Relaxed point defects in MgMoN2 (P63/mmc)

Each is one defect in a periodic cell, named by the atoms that it adds and removes. Nearby atoms may have rearranged, and its site needn't be the most stable one. Unless it was free, the lattice is the bulk crystal's, which may come from another functional.

One N vacancy (Mg24Mo24N47, charge -1, atomic moments summing to 1.8 μB), loosely relaxed in HSE06:
95
Lattice="8.7278 5.039 0 0 10.078 0 0 0 10.5266" pbc="T T T"
N 1.449 0.842 1.356
N 2.906 3.36 1.357
N 5.818 3.362 1.354
N 1.451 5.876 1.354
N 4.364 5.879 1.355
N 7.273 5.881 1.355
N 2.905 8.401 1.355
N 5.816 8.399 1.357
N 8.725 8.395 1.355
N 4.358 10.919 1.354
N 7.271 10.916 1.354
N 8.725 13.437 1.357
Mo 2.906 1.682 2.632
Mo 1.453 4.196 2.632
Mo 4.365 4.2 2.63
Mo 7.274 4.2 2.632
Mo 2.908 6.719 2.629
Mo 5.819 6.721 2.632
Mo 8.727 6.719 2.634
Mo 1.451 9.238 2.633
Mo 4.361 9.239 2.63
Mo 7.271 9.236 2.632
Mo 5.816 11.757 2.629
Mo 8.727 11.754 2.63
N 1.443 0.846 3.92
N 2.911 3.362 3.906
N 5.818 3.359 3.905
N 1.453 5.878 3.906
N 4.362 5.88 3.905
N 7.28 5.885 3.92
N 2.906 8.398 3.905
N 5.812 8.401 3.907
N 8.725 8.388 3.92
N 4.361 10.919 3.905
N 7.27 10.918 3.906
N 8.725 13.432 3.906
Mg 1.485 2.538 5.285
Mg 4.367 2.521 5.273
Mg 2.912 5.043 5.273
Mg 5.82 5.041 5.273
Mg 1.454 7.553 5.273
Mg 4.356 7.56 5.273
Mg 7.238 7.577 5.286
Mg 2.904 10.08 5.275
Mg 5.812 10.082 5.274
Mg 8.726 10.074 5.274
Mg 7.27 12.592 5.273
Mg 8.726 15.079 5.285
N 1.458 4.207 6.604
N 4.367 4.201 6.612
N 2.908 6.719 6.612
N 5.808 6.719 6.606
N 1.458 9.231 6.604
N 4.36 9.239 6.614
N 7.267 9.245 6.606
N 2.918 11.757 6.605
N 5.816 11.758 6.612
N 8.726 11.753 6.613
N 7.267 14.27 6.604
Mo 2.91 3.361 7.888
Mo 1.457 5.879 7.894
Mo 4.36 5.881 7.894
Mo 7.238 5.86 7.899
Mo 2.906 8.394 7.895
Mo 5.814 8.4 7.888
Mo 8.726 8.438 7.9
Mo 1.489 10.897 7.902
Mo 4.366 10.919 7.895
Mo 7.267 10.918 7.894
Mo 5.82 13.435 7.894
Mo 8.726 13.435 7.887
N 0 1.679 9.137
N 2.929 1.701 9.18
N 1.481 4.205 9.181
N 4.368 4.201 9.168
N -0.001 6.713 9.168
N 2.909 6.717 9.175
N 5.798 6.737 9.181
N 1.446 9.209 9.181
N 4.359 9.24 9.171
N 7.246 9.245 9.181
N 5.818 11.759 9.175
N 7.281 14.25 9.181
Mg 1.449 2.517 10.496
Mg 4.365 2.524 10.517
Mg 2.913 5.039 10.516
Mg 5.825 5.043 10.506
Mg 8.726 5.043 10.496
Mg 1.45 7.554 10.516
Mg 4.36 7.563 10.517
Mg 7.275 7.556 10.496
Mg 2.9 10.082 10.506
Mg 5.812 10.078 10.516
Mg 8.726 10.069 10.506
Mg 7.275 12.593 10.516

One N vacancy (Mg24Mo24N47, charge -2, atomic moments summing to 0.9 μB), loosely relaxed in HSE06:
95
Lattice="8.7278 5.039 0 0 10.078 0 0 0 10.5266" pbc="T T T"
N 1.448 0.842 1.355
N 2.905 3.36 1.357
N 5.816 3.362 1.353
N 1.449 5.878 1.353
N 4.364 5.88 1.355
N 7.273 5.881 1.352
N 2.904 8.402 1.355
N 5.815 8.399 1.359
N 8.725 8.395 1.352
N 4.357 10.919 1.354
N 7.271 10.915 1.354
N 8.724 13.438 1.357
Mo 2.904 1.682 2.634
Mo 1.453 4.197 2.632
Mo 4.364 4.199 2.63
Mo 7.273 4.199 2.632
Mo 2.907 6.719 2.629
Mo 5.82 6.721 2.632
Mo 8.726 6.719 2.633
Mo 1.449 9.24 2.634
Mo 4.359 9.24 2.631
Mo 7.271 9.234 2.632
Mo 5.816 11.757 2.629
Mo 8.726 11.756 2.63
N 1.439 0.848 3.922
N 2.908 3.362 3.906
N 5.815 3.359 3.905
N 1.452 5.88 3.905
N 4.363 5.879 3.904
N 7.278 5.883 3.917
N 2.907 8.398 3.906
N 5.817 8.398 3.91
N 8.725 8.39 3.917
N 4.361 10.918 3.906
N 7.271 10.917 3.905
N 8.723 13.436 3.907
Mg 1.47 2.546 5.316
Mg 4.363 2.522 5.281
Mg 0.002 5.031 5.285
Mg 2.917 5.047 5.277
Mg 5.825 5.04 5.286
Mg 1.451 7.557 5.281
Mg 4.362 7.559 5.282
Mg 7.26 7.562 5.325
Mg 2.901 10.083 5.282
Mg 5.817 10.077 5.283
Mg 7.268 12.586 5.278
Mg 8.71 15.092 5.318
N 2.92 1.687 6.596
N 1.482 4.233 6.593
N 4.369 4.203 6.612
N 2.91 6.727 6.609
N 5.804 6.707 6.605
N 1.454 9.23 6.597
N 4.362 9.238 6.612
N 7.277 9.252 6.604
N 5.812 11.751 6.609
N 8.726 11.75 6.613
N 7.254 14.237 6.595
Mo 0.04 3.403 7.89
Mo 2.911 3.376 7.889
Mo 7.245 5.823 7.898
Mo 1.462 5.886 7.897
Mo 4.364 5.885 7.897
Mo 2.905 8.4 7.895
Mo 5.824 8.392 7.888
Mo 1.476 10.913 7.874
Mo 4.362 10.918 7.895
Mo 7.268 10.911 7.896
Mo 5.815 13.427 7.898
Mo 8.712 13.429 7.889
N 0.001 1.679 9.128
N 2.929 1.704 9.181
N 1.493 4.217 9.186
N 4.368 4.205 9.177
N 2.91 6.723 9.179
N 5.789 6.748 9.185
N 1.442 9.208 9.181
N 4.357 9.241 9.171
N 7.235 9.246 9.183
N 8.724 11.75 9.175
N 5.815 11.752 9.178
N 7.276 14.23 9.188
Mg 1.449 2.517 10.48
Mg 4.363 2.525 10.509
Mg 2.915 5.042 10.512
Mg 5.827 5.048 10.491
Mg 8.727 5.043 10.479
Mg 1.448 7.555 10.508
Mg 4.36 7.566 10.51
Mg 7.276 7.557 10.474
Mg 2.894 10.085 10.49
Mg 5.81 10.075 10.509
Mg 8.723 10.064 10.491
Mg 7.273 12.588 10.512

One N vacancy (Mg24Mo24N47, charge -3), loosely relaxed in HSE06:
95
Lattice="8.7278 5.039 0 0 10.078 0 0 0 10.5266" pbc="T T T"
N 1.447 0.843 1.351
N 2.906 3.358 1.358
N 5.815 3.363 1.352
N 1.449 5.878 1.353
N 4.364 5.878 1.352
N 7.274 5.882 1.353
N 2.906 8.402 1.353
N 5.816 8.398 1.359
N 8.725 8.395 1.353
N 4.358 10.918 1.353
N 7.273 10.916 1.352
N 8.726 13.44 1.358
Mo 0 1.679 2.634
Mo 2.904 1.679 2.632
Mo 1.454 4.197 2.632
Mo 4.362 4.202 2.631
Mo 7.273 4.2 2.632
Mo 2.909 6.718 2.628
Mo 5.818 6.719 2.632
Mo 1.453 9.241 2.632
Mo 4.362 9.239 2.632
Mo 7.271 9.236 2.632
Mo 5.819 11.757 2.628
Mo 8.725 11.757 2.631
N 1.443 0.845 3.917
N 2.903 3.356 3.909
N 5.814 3.359 3.905
N 1.451 5.881 3.905
N 4.36 5.878 3.906
N 7.28 5.885 3.915
N 2.908 8.398 3.905
N 5.82 8.396 3.91
N 8.725 8.388 3.915
N 4.363 10.918 3.905
N 7.272 10.92 3.905
N 8.726 13.443 3.909
Mg 4.364 2.522 5.288
Mg 2.911 5.039 5.287
Mg 5.828 5.045 5.294
Mg 1.452 7.555 5.288
Mg 4.359 7.562 5.29
Mg 2.896 10.085 5.295
Mg 5.813 10.078 5.29
Mg 8.726 10.064 5.295
Mg 7.273 12.594 5.287
Mg 1.453 2.52 5.36
Mg 8.725 5.037 5.361
Mg 7.268 7.56 5.36
N 1.472 4.232 6.592
N 4.369 4.203 6.612
N 2.908 6.719 6.606
N 5.779 6.717 6.594
N 1.473 9.206 6.594
N 4.359 9.241 6.616
N 7.254 9.271 6.595
N 2.945 11.757 6.593
N 5.817 11.756 6.606
N 8.726 11.751 6.612
N 7.252 14.244 6.592
Mo 2.915 3.361 7.889
Mo 1.461 5.876 7.897
Mo 4.359 5.888 7.897
Mo 7.234 5.857 7.875
Mo 0 8.392 7.89
Mo 2.902 8.391 7.9
Mo 5.814 8.399 7.895
Mo 8.726 8.443 7.876
Mo 1.488 10.898 7.872
Mo 4.365 10.928 7.899
Mo 7.265 10.917 7.898
Mo 5.824 13.43 7.896
N 0 1.68 9.124
N 2.943 1.716 9.184
N 1.504 4.21 9.186
N 4.372 4.204 9.174
N 0 6.708 9.175
N 2.908 6.717 9.184
N 5.781 6.753 9.19
N 1.44 9.189 9.184
N 4.355 9.243 9.177
N 7.223 9.252 9.189
N 5.819 11.757 9.184
N 7.288 14.228 9.186
Mg 1.448 2.517 10.46
Mg 4.366 2.527 10.501
Mg 2.916 5.037 10.501
Mg 5.836 5.05 10.473
Mg 8.726 5.045 10.46
Mg 1.448 7.552 10.501
Mg 4.36 7.567 10.502
Mg 7.276 7.556 10.462
Mg 2.889 10.089 10.472
Mg 5.809 10.076 10.503
Mg 8.726 10.056 10.473
Mg 7.277 12.591 10.502

One interstitial Mg atom (Mg25Mo24N48, atomic moments summing to 1.9 μB), loosely relaxed in r2SCAN:
97
Lattice="8.7278 5.039 0 0 10.078 0 0 0 10.5266" pbc="T T T"
Mg 0.007 0.004 0.002
Mg 2.907 5.026 0.002
Mg 5.87 5.103 0.008
Mg 1.425 7.479 0.008
Mg 4.389 7.481 0.008
Mg 7.187 7.571 0.007
Mg 5.807 10.083 0.005
Mg 8.674 10.142 0.007
Mg 7.355 12.611 0.007
Mg 2.909 1.684 0.475
N 1.437 0.83 1.349
N 4.37 5.862 1.349
N 7.282 5.896 1.35
N 0.017 8.4 1.347
N 2.913 3.378 1.363
N 5.873 3.391 1.363
N 1.444 5.86 1.35
N 2.909 8.333 1.361
N 5.797 8.401 1.35
N 8.668 8.432 1.359
N 4.378 10.914 1.365
N 7.26 10.933 1.35
Mo 0 6.72 2.645
Mo 2.909 6.7 2.645
Mo 5.819 6.719 2.645
Mo 8.707 6.738 2.649
Mo 7.256 9.247 2.646
Mo 7.289 14.285 2.645
Mo 1.429 4.207 2.651
Mo 4.386 4.208 2.653
Mo 1.46 9.21 2.65
Mo 4.36 9.215 2.652
Mo 5.837 11.77 2.653
Mo 2.923 11.761 2.806
N 1.447 5.878 3.933
N 4.368 5.878 3.937
N 7.27 5.884 3.933
N 0.003 8.395 3.936
N 2.911 8.385 3.937
N 5.812 8.393 3.935
N 8.713 8.407 3.937
N 7.275 10.924 3.935
N 5.83 13.442 3.938
N 1.427 0.825 3.967
N 2.906 3.397 3.973
N 4.398 10.897 3.975
Mg 1.448 2.522 5.281
Mg 4.368 2.524 5.284
Mg 2.908 5.042 5.27
Mg 5.819 5.041 5.264
Mg 8.725 5.038 5.267
Mg 1.453 7.556 5.263
Mg 4.364 7.556 5.264
Mg 7.268 7.555 5.263
Mg 2.907 10.07 5.282
Mg 5.824 10.074 5.271
Mg 8.726 10.082 5.264
Mg 7.275 12.597 5.264
N 1.445 4.205 6.595
N 4.37 4.207 6.595
N 2.909 6.712 6.594
N 5.812 6.718 6.594
N 8.718 6.72 6.594
N 1.449 9.226 6.593
N 4.368 9.236 6.598
N 7.272 9.236 6.592
N 2.909 11.755 6.599
N 5.823 11.752 6.597
N 8.725 11.76 6.595
N 7.276 14.277 6.593
Mo 2.907 3.378 7.878
Mo 1.45 5.886 7.883
Mo 4.361 5.884 7.885
Mo 7.261 5.878 7.882
Mo 2.91 8.38 7.87
Mo 5.822 8.397 7.884
Mo 8.713 8.402 7.867
Mo 1.435 10.904 7.877
Mo 4.371 10.914 7.88
Mo 7.275 10.911 7.884
Mo 5.833 13.439 7.869
Mo 8.72 13.436 7.883
N 2.907 11.753 9.131
N 1.438 4.238 9.167
N 4.376 4.243 9.168
N 2.91 6.717 9.182
N 5.814 6.717 9.177
N 8.681 6.708 9.164
N 1.421 9.202 9.166
N 4.392 9.21 9.168
N 7.275 9.235 9.182
N 5.857 11.742 9.169
N 8.727 11.759 9.176
N 7.272 14.273 9.182
Mg 1.064 2.734 10.405
Mg 4.751 2.744 10.407
Mg 2.9 9.635 10.407

One interstitial Mg atom (Mg25Mo24N48, charge +2), loosely relaxed in HSE06:
97
Lattice="8.7278 5.039 0 0 10.078 0 0 0 10.5266" pbc="T T T"
Mg 5.871 5.104 0.006
Mg 1.423 7.477 0.006
Mg 4.394 7.477 0.006
Mg 7.186 7.571 0.007
Mg 8.671 10.146 0.007
Mg 7.357 12.611 0.006
Mg 2.904 1.678 0.45
N 1.452 0.842 1.395
N 2.904 3.356 1.393
N 5.865 3.387 1.38
N 1.447 5.861 1.367
N 4.366 5.861 1.367
N 7.283 5.892 1.367
N 2.907 8.342 1.38
N 0.016 8.403 1.367
N 5.798 8.404 1.367
N 8.674 8.428 1.381
N 4.358 10.919 1.393
N 7.257 10.931 1.367
Mo 4.374 4.206 2.65
Mo 7.286 4.207 2.646
Mo 2.908 6.701 2.646
Mo 5.817 6.719 2.644
Mo 7.256 9.247 2.647
Mo 5.83 11.764 2.65
Mo 8.726 11.758 2.644
Mo 1.439 4.207 2.651
Mo 8.712 6.726 2.651
Mo 1.453 9.222 2.651
Mo 4.363 9.222 2.65
Mo 2.907 1.679 2.797
N 5.826 3.365 3.916
N 1.447 5.876 3.915
N 4.366 5.876 3.914
N 7.27 5.884 3.915
N 0.002 8.395 3.915
N 2.907 8.386 3.917
N 5.811 8.396 3.915
N 8.714 8.405 3.918
N 7.271 10.923 3.915
N 1.429 0.827 3.955
N 2.906 3.385 3.955
N 4.384 10.905 3.955
Mg 1.442 2.525 5.289
Mg 4.373 2.525 5.288
Mg 2.908 5.043 5.272
Mg 5.819 5.042 5.265
Mg 8.722 5.036 5.272
Mg 1.451 7.555 5.265
Mg 4.365 7.555 5.264
Mg 7.268 7.558 5.265
Mg 2.908 10.065 5.288
Mg 5.821 10.075 5.273
Mg 8.725 10.081 5.265
Mg 7.276 12.597 5.265
N 2.909 1.679 6.614
N 1.453 4.206 6.613
N 4.366 4.206 6.613
N 7.275 4.199 6.609
N 0 6.718 6.612
N 2.909 6.715 6.609
N 5.818 6.718 6.612
N 8.72 6.716 6.614
N 1.449 9.232 6.613
N 4.369 9.232 6.613
N 7.271 9.238 6.61
N 5.826 11.755 6.613
Mo 1.444 0.834 7.877
Mo 2.908 3.37 7.877
Mo 5.831 3.367 7.87
Mo 1.453 5.884 7.885
Mo 4.364 5.884 7.885
Mo 7.266 5.876 7.885
Mo 2.908 8.383 7.869
Mo 5.822 8.393 7.884
Mo 8.715 8.405 7.869
Mo 4.373 10.911 7.877
Mo 7.277 10.915 7.885
Mo 8.722 13.433 7.885
N 2.912 11.756 9.111
N 1.445 4.238 9.151
N 4.373 4.238 9.151
N 0 6.717 9.16
N 2.91 6.72 9.165
N 5.819 6.718 9.16
N 8.689 6.706 9.151
N 1.425 9.209 9.15
N 4.394 9.208 9.15
N 7.275 9.236 9.164
N 5.858 11.745 9.151
N 7.272 14.275 9.165
Mg 1.052 2.752 10.403
Mg 2.91 9.616 10.4
Mg 4.76 12.825 10.4
Mg 0.005 0.003 10.525
Mg 2.908 5.031 10.525
Mg 5.811 10.081 10.525

One interstitial Mg atom (Mg25Mo24N48, charge +1, atomic moments summing to 1 μB), loosely relaxed in HSE06:
97
Lattice="8.7278 5.039 0 0 10.078 0 0 0 10.5266" pbc="T T T"
Mg 0.008 0.005 0.014
Mg 2.908 5.028 0.013
Mg 5.871 5.103 0.018
Mg 1.424 7.478 0.018
Mg 4.392 7.477 0.017
Mg 7.187 7.572 0.017
Mg 5.809 10.082 0.013
Mg 8.672 10.145 0.018
Mg 7.356 12.612 0.016
Mg 2.904 1.68 0.468
N 1.442 0.835 1.38
N 2.905 3.371 1.377
N 5.87 3.389 1.381
N 1.444 5.86 1.367
N 4.369 5.861 1.365
N 7.282 5.896 1.367
N 2.907 8.336 1.381
N 0.016 8.399 1.366
N 5.797 8.399 1.367
N 8.668 8.431 1.38
N 4.369 10.911 1.373
N 7.259 10.934 1.366
Mo 1.429 4.209 2.648
Mo 4.385 4.21 2.648
Mo 7.288 4.209 2.645
Mo 2.909 6.7 2.645
Mo 5.815 6.718 2.642
Mo 8.705 6.731 2.648
Mo 1.454 9.213 2.649
Mo 4.361 9.213 2.647
Mo 7.255 9.248 2.646
Mo 5.836 11.769 2.647
Mo 8.725 11.755 2.642
Mo 2.908 1.679 2.803
N 5.827 3.364 3.916
N 1.445 5.876 3.915
N 4.369 5.877 3.917
N 7.268 5.887 3.915
N 0.002 8.391 3.917
N 2.908 8.386 3.917
N 5.81 8.392 3.916
N 8.713 8.405 3.918
N 7.272 10.927 3.917
N 1.419 0.82 3.953
N 2.908 3.397 3.952
N 4.393 10.899 3.954
Mg 1.447 2.523 5.272
Mg 4.369 2.523 5.272
Mg 2.908 5.045 5.26
Mg 5.819 5.041 5.253
Mg 8.721 5.035 5.259
Mg 1.451 7.555 5.253
Mg 4.364 7.555 5.254
Mg 7.268 7.557 5.254
Mg 2.908 10.069 5.273
Mg 5.823 10.074 5.26
Mg 8.725 10.081 5.253
Mg 7.275 12.597 5.254
N 2.909 1.679 6.616
N 1.452 4.205 6.612
N 4.367 4.205 6.612
N 7.274 4.2 6.609
N 0 6.718 6.612
N 2.908 6.717 6.609
N 5.818 6.717 6.612
N 8.721 6.716 6.612
N 1.45 9.231 6.612
N 4.369 9.231 6.613
N 7.273 9.238 6.609
N 5.826 11.755 6.612
Mo 2.908 3.373 7.881
Mo 1.452 5.885 7.884
Mo 4.36 5.883 7.885
Mo 7.267 5.877 7.884
Mo 2.908 8.385 7.873
Mo 5.825 8.394 7.884
Mo 8.716 8.403 7.873
Mo 1.442 10.909 7.882
Mo 4.373 10.911 7.881
Mo 7.279 10.914 7.884
Mo 5.829 13.442 7.873
Mo 8.721 13.435 7.885
N 2.911 11.757 9.117
N 1.443 4.238 9.152
N 4.377 4.236 9.153
N 7.274 4.199 9.167
N 0 6.718 9.162
N 2.909 6.718 9.167
N 5.818 6.717 9.161
N 8.689 6.708 9.153
N 1.427 9.207 9.153
N 4.393 9.206 9.152
N 7.274 9.238 9.167
N 5.859 11.746 9.152
Mg 1.058 2.749 10.416
Mg 2.912 9.624 10.415
Mg 4.754 12.82 10.416

Mo in place of one Mg atom (Mg23Mo25N48, atomic moments summing to 1.8 μB), loosely relaxed in r2SCAN:
96
Lattice="8.7278 5.039 0 0 10.078 0 0 0 10.5266" pbc="T T T"
Mg 5.804 5.036 -0.001
N 2.911 3.363 1.335
N 5.815 3.362 1.325
N 1.454 5.877 1.337
N 4.361 5.883 1.337
N 2.901 8.401 1.329
N 5.814 8.399 1.337
N 8.723 8.398 1.325
N 4.366 10.919 1.337
N 7.271 10.914 1.336
N 1.461 0.852 1.362
N 7.267 5.878 1.361
N 8.718 13.43 1.363
Mo 2.916 1.685 2.633
Mo 1.45 4.195 2.628
Mo 4.361 4.197 2.629
Mo 2.908 6.719 2.628
Mo 5.81 6.725 2.632
Mo 1.463 9.237 2.649
Mo 4.361 9.238 2.629
Mo 7.272 9.24 2.628
Mo 8.725 11.748 2.634
Mo 5.819 11.765 2.629
Mo 0.007 1.702 2.653
Mo 7.25 14.257 2.657
N 1.46 0.843 3.934
N 2.908 3.362 3.924
N 5.809 3.359 3.936
N 1.454 5.877 3.922
N 4.358 5.882 3.922
N 7.267 5.883 3.931
N 0.002 8.392 3.933
N 2.909 8.397 3.924
N 5.812 8.403 3.922
N 8.724 8.405 3.931
N 4.364 10.919 3.923
N 7.27 10.915 3.924
Mg 0 0.001 5.259
Mg 1.455 2.523 5.26
Mg 4.363 2.52 5.26
Mg 0 5.039 5.26
Mg 2.909 5.038 5.26
Mg 5.815 5.04 5.26
Mg 1.456 7.557 5.26
Mg 4.364 7.559 5.26
Mg 7.271 7.562 5.259
Mg 2.912 10.078 5.26
Mg 5.819 10.08 5.26
Mg 7.272 12.595 5.259
N 1.457 4.203 6.596
N 4.363 4.198 6.597
N 7.268 4.197 6.585
N 0.003 6.713 6.588
N 2.915 6.716 6.598
N 5.818 6.721 6.596
N 8.725 6.726 6.586
N 1.46 9.236 6.589
N 4.369 9.235 6.598
N 7.274 9.241 6.598
N 2.918 11.759 6.584
N 5.819 11.757 6.595
Mo 1.476 0.861 7.863
Mo 0.003 3.369 7.886
Mo 2.907 3.353 7.891
Mo 5.813 3.355 7.886
Mo 1.456 5.878 7.892
Mo 4.367 5.88 7.891
Mo 7.265 5.879 7.87
Mo 2.916 8.393 7.887
Mo 5.82 8.399 7.892
Mo 4.367 10.92 7.891
Mo 7.276 10.923 7.892
Mo 8.72 13.416 7.867
N 0.009 1.687 9.157
N 1.456 4.204 9.185
N 4.361 4.198 9.183
N 0.004 6.72 9.195
N 2.914 6.719 9.183
N 5.827 6.716 9.19
N 1.46 9.241 9.159
N 4.366 9.234 9.183
N 7.274 9.241 9.182
N 2.912 11.755 9.195
N 5.816 11.756 9.186
N 7.267 14.266 9.158
Mo -0.001 0.001 10.524
Mg 1.465 2.536 10.522
Mg 4.363 2.52 10.523
Mg 0 5.04 10.523
Mg 2.909 5.04 10.523
Mg 1.459 7.547 10.521
Mg 4.364 7.559 10.523
Mg 7.268 7.571 10.525
Mg 2.923 10.082 10.52
Mg 5.818 10.078 10.522
Mg 7.262 12.582 10.525

Mo in place of one Mg atom (Mg23Mo25N48, charge -2), loosely relaxed in r2SCAN:
96
Lattice="8.7278 5.039 0 0 10.078 0 0 0 10.5266" pbc="T T T"
Mg 7.28 7.549 0
Mo 0.026 10.082 0.009
N 2.916 3.366 1.332
N 5.816 3.36 1.314
N 1.45 5.874 1.333
N 4.363 5.884 1.331
N 2.904 8.401 1.309
N 5.814 8.397 1.331
N 8.726 8.399 1.313
N 4.366 10.923 1.334
N 7.271 10.909 1.331
N 1.49 0.876 1.381
N 7.25 5.89 1.375
N 8.712 13.389 1.375
Mo 0.007 1.694 2.643
Mo 2.915 1.687 2.637
Mo 1.457 4.195 2.629
Mo 4.364 4.206 2.628
Mo 2.904 6.716 2.628
Mo 5.813 6.724 2.635
Mo 1.453 9.243 2.62
Mo 4.361 9.243 2.628
Mo 7.267 9.235 2.629
Mo 8.726 11.748 2.638
Mo 5.824 11.756 2.629
Mo 7.262 14.267 2.641
N 1.455 0.84 3.942
N 2.915 3.364 3.931
N 5.82 3.363 3.935
N 1.451 5.874 3.931
N 4.356 5.887 3.931
N 7.269 5.881 3.939
N 0 8.4 3.94
N 2.902 8.401 3.929
N 5.807 8.402 3.931
N 8.724 8.395 3.936
N 4.367 10.923 3.931
N 7.273 10.911 3.931
Mg 0 0 5.258
Mg 1.453 2.519 5.258
Mg 4.363 2.52 5.259
Mg 2.909 5.04 5.26
Mg 5.82 5.041 5.261
Mg 1.454 7.562 5.254
Mg 4.362 7.56 5.259
Mg 7.272 7.556 5.261
Mg 2.907 10.076 5.254
Mg 5.818 10.078 5.26
Mg 8.727 10.077 5.26
Mg 7.273 12.6 5.258
N 2.908 1.678 6.582
N 1.454 4.206 6.59
N 4.363 4.195 6.591
N 7.273 4.201 6.58
N 2.916 6.717 6.591
N 5.821 6.717 6.59
N 8.726 6.719 6.576
N 1.459 9.236 6.577
N 4.37 9.233 6.591
N 7.275 9.241 6.592
N 5.812 11.755 6.59
N 8.727 11.76 6.584
Mo 1.467 0.849 7.872
Mo 0.006 3.362 7.885
Mo 2.904 3.36 7.891
Mo 1.455 5.883 7.892
Mo 4.364 5.876 7.892
Mo 7.269 5.883 7.889
Mo 0 8.384 7.873
Mo 2.912 8.398 7.887
Mo 5.82 8.399 7.893
Mo 4.362 10.916 7.891
Mo 7.267 10.923 7.892
Mo 5.817 13.432 7.885
N 0.008 1.713 9.144
N 1.467 9.231 9.141
N 7.248 14.254 9.15
N 2.911 1.68 9.207
N 1.456 4.207 9.19
N 4.363 4.196 9.186
N 0 6.718 9.205
N 2.911 6.722 9.189
N 5.821 6.717 9.207
N 4.363 9.235 9.188
N 7.277 9.24 9.186
N 5.812 11.753 9.19
Mg 1.455 2.52 10.523
Mg 4.364 2.521 10.524
Mg 2.911 5.041 10.523
Mg 5.832 5.037 10.525
Mg 1.445 7.566 10.523
Mg 4.363 7.559 10.525
Mg 2.9 10.082 10.521
Mg 5.817 10.076 10.523
Mg 8.726 10.077 10.524
Mg 7.275 12.602 10.524

Mo in place of one Mg atom (Mg23Mo25N48, charge -1, atomic moments summing to 0.9 μB), loosely relaxed in r2SCAN:
96
Lattice="8.7278 5.039 0 0 10.078 0 0 0 10.5266" pbc="T T T"
N 2.912 3.364 1.333
N 5.815 3.361 1.321
N 1.452 5.875 1.337
N 4.362 5.883 1.333
N 2.905 8.401 1.315
N 5.814 8.398 1.333
N 8.724 8.4 1.322
N 4.366 10.922 1.336
N 7.272 10.913 1.333
N 1.472 0.86 1.371
N 7.272 5.879 1.36
N 8.718 13.413 1.37
Mo 1.451 4.194 2.629
Mo 4.363 4.203 2.628
Mo 0.003 6.713 2.636
Mo 2.907 6.72 2.629
Mo 5.811 6.723 2.631
Mo 1.459 9.236 2.636
Mo 4.363 9.24 2.629
Mo 7.268 9.238 2.629
Mo 2.916 11.76 2.636
Mo 5.821 11.762 2.629
Mo 0.009 1.71 2.656
Mo 7.251 14.256 2.655
N 2.91 3.362 3.925
N 5.81 3.358 3.937
N 1.454 5.873 3.927
N 4.358 5.884 3.926
N 7.268 5.882 3.929
N 0.001 8.394 3.941
N 2.907 8.4 3.928
N 5.811 8.4 3.926
N 8.724 8.406 3.937
N 1.459 10.919 3.94
N 4.368 10.921 3.927
N 7.272 10.916 3.925
Mg 0 0.001 5.26
Mg 1.454 2.52 5.259
Mg 4.364 2.52 5.26
Mg 0 5.039 5.26
Mg 2.909 5.039 5.26
Mg 5.817 5.041 5.261
Mg 1.457 7.559 5.258
Mg 4.364 7.559 5.26
Mg 7.271 7.559 5.261
Mg 2.91 10.077 5.258
Mg 5.819 10.079 5.259
Mg 7.273 12.597 5.26
N 1.456 4.202 6.595
N 4.359 4.197 6.593
N 7.268 4.199 6.58
N 0.003 6.712 6.583
N 2.915 6.717 6.594
N 5.821 6.718 6.591
N 8.726 6.724 6.579
N 1.459 9.236 6.59
N 4.369 9.234 6.594
N 7.273 9.244 6.593
N 2.917 11.759 6.583
N 5.817 11.756 6.595
Mo 1.476 0.862 7.864
Mo 2.908 3.355 7.891
Mo 5.811 3.359 7.884
Mo 1.458 5.879 7.892
Mo 4.365 5.879 7.891
Mo 7.269 5.882 7.883
Mo 2.917 8.394 7.889
Mo 5.819 8.397 7.891
Mo 8.724 8.406 7.884
Mo 4.364 10.916 7.892
Mo 7.277 10.923 7.891
Mo 8.719 13.408 7.864
N 0.009 1.705 9.149
N 7.256 14.258 9.149
N 1.456 4.204 9.186
N 4.361 4.196 9.184
N 0.003 6.718 9.198
N 2.913 6.72 9.187
N 5.823 6.716 9.205
N 1.455 9.239 9.16
N 4.366 9.235 9.187
N 7.275 9.243 9.183
N 2.911 11.757 9.199
N 5.815 11.755 9.186
Mo 0 0.001 10.523
Mg 1.456 2.522 10.523
Mg 4.364 2.52 10.523
Mg 0 5.039 10.523
Mg 2.909 5.039 10.523
Mg 5.809 5.036 10.524
Mg 1.456 7.55 10.523
Mg 4.364 7.559 10.523
Mg 7.271 7.568 10.523
Mg 2.918 10.081 10.522
Mg 5.819 10.079 10.523
Mg 7.271 12.596 10.523
